Relaxed structures: F-43m CdTe(100) on Fm-3m BaS(100)

2 cells of CdTe(100) on 2 of BaS(100), with [001] along [001]; the film is strained by −2.1% and −2.1% in the plane and +3.1% along its normal. The learned potential PET-MAD placed the film on the substrate, for up to three pairs of terminations. DFT then relaxed up to 6 Å on each side of the interface, with the rest of the substrate held and the rest of the film rigid, and the same atoms of each slab alone.

The interface (12 Ba, 14 Cd, 12 S and 14 Te atoms), relaxed in r2SCAN+rVV10:
52
Lattice="4.517 4.517 0 -4.517 4.517 0 0 0 53.76" pbc="T T F"
S 0.002 0.002 7.094
Ba -2.255 2.259 7.088
S 0.002 4.519 7.094
Ba -2.255 6.776 7.088
Ba 0.004 0.004 10.228
S -2.257 2.264 10.219
S 2.26 2.264 10.219
Ba 0.004 4.521 10.228
S 0 0 13.436
Ba -2.259 2.259 13.436
Ba 2.259 2.259 13.436
S 0 4.517 13.436
Ba 0 0 16.63
S -2.259 2.259 16.63
S 2.259 2.259 16.63
Ba 0 4.517 16.63
Ba 2.258 2.261 19.813
Ba 2.257 6.756 19.807
S -4.504 4.513 19.851
S -0.016 4.513 19.851
S 2.257 2.312 22.852
Ba -4.486 4.493 23.036
Ba -0.035 4.492 23.037
S 2.256 6.742 23.04
Cd 2.256 6.236 25.577
Te 0.307 1.355 26.393
Te -0.312 5.872 26.393
Cd 0.028 3.646 28.093
Cd -0.03 8.162 28.094
Te -2.26 3.56 29.756
Te 2.257 3.581 29.787
Cd -2.26 5.828 31.44
Cd 2.257 5.828 31.44
Te -0.001 1.311 33.123
Te -0.001 5.828 33.123
Cd -0.001 3.57 34.805
Cd -0.001 8.087 34.805
Te -2.26 3.57 36.488
Te 2.257 3.57 36.488
Cd -2.26 5.828 38.17
Cd 2.257 5.828 38.17
Te -0.001 1.311 39.853
Te -0.001 5.828 39.853
Cd -0.001 3.57 41.536
Cd -0.001 8.087 41.536
Te -2.248 3.568 43.213
Te 2.244 3.568 43.212
Cd -2.261 5.827 44.905
Cd 2.264 5.826 44.908
Te 0.002 0.949 46.637
Te 0 6.192 46.629
Cd -0.008 3.57 46.692

The strained slab of F-43m CdTe(100) alone (14 Cd and 14 Te atoms), relaxed in r2SCAN+rVV10:
28
Lattice="4.517 4.517 0 -4.517 4.517 0 0 0 33.6" pbc="T T F"
Cd 2.254 5.824 6.597
Te 0.359 1.31 6.656
Te -0.366 5.829 6.659
Cd -0.001 3.57 8.381
Cd -0.001 8.088 8.385
Te -2.26 3.554 10.078
Te 2.255 3.58 10.078
Cd -2.259 5.825 11.752
Cd 2.258 5.825 11.752
Te -0.001 1.308 13.434
Te -0.001 5.825 13.434
Cd -0.001 3.566 15.117
Cd -0.001 8.084 15.117
Te -2.259 3.566 16.799
Te 2.258 3.567 16.799
Cd -2.259 5.825 18.482
Cd 2.258 5.825 18.482
Te -0.001 1.308 20.165
Te -0.001 5.825 20.165
Cd -0.001 3.566 21.847
Cd -0.001 8.084 21.847
Te -2.247 3.565 23.524
Te 2.245 3.565 23.524
Cd -2.26 5.824 25.217
Cd 2.264 5.823 25.219
Te 0.003 0.946 26.949
Te 0 6.189 26.941
Cd -0.008 3.567 27.003

The interface (12 Ba, 14 Cd, 12 S and 14 Te atoms), relaxed in r2SCAN+rVV10:
52
Lattice="4.517 4.517 0 -4.517 4.517 0 0 0 57.6" pbc="T T F"
S 0.002 0.002 7.301
Ba -2.255 2.259 7.295
S 0.002 4.519 7.301
Ba -2.255 6.776 7.295
Ba 0.004 0.004 10.435
S -2.257 2.264 10.427
S 2.26 2.264 10.427
Ba 0.004 4.521 10.435
S 0 0 13.643
Ba -2.259 2.259 13.643
Ba 2.259 2.259 13.643
S 0 4.517 13.643
Ba 0 0 16.837
S -2.259 2.259 16.837
S 2.259 2.259 16.837
Ba 0 4.517 16.837
Ba 2.257 2.259 20.041
S 0 4.516 20.047
S 4.514 4.516 20.049
Ba 2.257 6.774 20.041
S -2.26 2.271 23.18
Ba -4.508 4.516 23.205
Ba -0.016 4.516 23.202
S -2.26 6.762 23.18
Te 2.235 4.514 26.115
Cd 2.2 2.805 28.195
Cd 2.203 6.228 28.191
Te -0.055 2.261 29.8
Te -0.052 6.776 29.797
Cd -0.065 4.52 31.491
Cd 4.485 4.518 31.49
Te -2.307 4.516 33.161
Te 2.21 4.516 33.161
Cd 2.21 2.257 34.843
Cd 2.21 6.774 34.843
Te -0.049 2.257 36.526
Te -0.049 6.774 36.526
Cd -0.049 4.516 38.209
Cd 4.468 4.516 38.209
Te -2.307 4.516 39.891
Te 2.21 4.516 39.891
Cd 2.21 2.257 41.574
Cd 2.21 6.774 41.574
Te -0.049 2.257 43.256
Te -0.049 6.774 43.256
Cd -0.047 4.538 44.933
Cd 4.476 4.491 44.935
Te -2.304 4.515 46.633
Te 2.212 4.528 46.626
Cd -1.732 2.26 48.221
Cd 1.641 2.268 48.208
Te -0.042 2.234 50.298

The strained slab of F-43m CdTe(100) alone (14 Cd and 14 Te atoms), relaxed in r2SCAN+rVV10:
28
Lattice="4.517 4.517 0 -4.517 4.517 0 0 0 38.4" pbc="T T F"
Te 2.208 4.503 7.106
Cd 2.192 2.826 9.188
Cd 2.194 6.186 9.183
Te -0.066 2.251 10.787
Te -0.062 6.766 10.784
Cd -0.078 4.511 12.476
Cd 4.477 4.508 12.475
Te -2.318 4.507 14.152
Te 2.199 4.507 14.152
Cd 2.199 2.248 15.834
Cd 2.199 6.766 15.834
Te -0.059 2.248 17.517
Te -0.059 6.766 17.517
Cd -0.059 4.507 19.2
Cd 4.458 4.507 19.2
Te -2.318 4.507 20.882
Te 2.199 4.507 20.882
Cd 2.199 2.248 22.565
Cd 2.199 6.766 22.565
Te -0.059 2.248 24.247
Te -0.059 6.766 24.247
Cd -0.058 4.529 25.924
Cd 4.465 4.483 25.926
Te -2.314 4.507 27.624
Te 2.202 4.519 27.617
Cd -1.743 2.252 29.212
Cd 1.63 2.26 29.199
Te -0.053 2.226 31.289
